Relaxed surfaces of Fr2O (P-3m1)

Miller indices refer to the conventional cell with roughly a = 4.2 Å, c = 7.0 Å. A slab's termination, or an adsorbate's site, needn't be the most stable one. Unless it was free, the lattice is the bulk crystal's, which may come from another functional.

A (0001) slab (4 Fr and 2 O atoms), relaxed in r2SCAN+rVV10:
6
Lattice="4.1502 0 0 -2.0751 3.5942 0 0 0 26.9206" pbc="T T F"
Fr 2.075 1.198 8.341
O 0 0 9.952
Fr 0 2.396 11.562
Fr 2.075 1.198 15.358
O 0 0 16.968
Fr 0 2.396 18.58

A (0001) slab (6 Fr and 3 O atoms), relaxed in r2SCAN+rVV10 with the first 3 atoms held:
9
Lattice="4.1502 0 0 -2.0751 3.5942 0 0 0 33.9271" pbc="T T F"
Fr 2.075 1.198 15.357
O 0 0 16.964
Fr 0 2.396 18.571
Fr 2.075 1.198 8.341
O 0 0 9.952
Fr 0 2.396 11.562
Fr 2.075 1.198 22.365
O 0 0 23.975
Fr 0 2.396 25.586
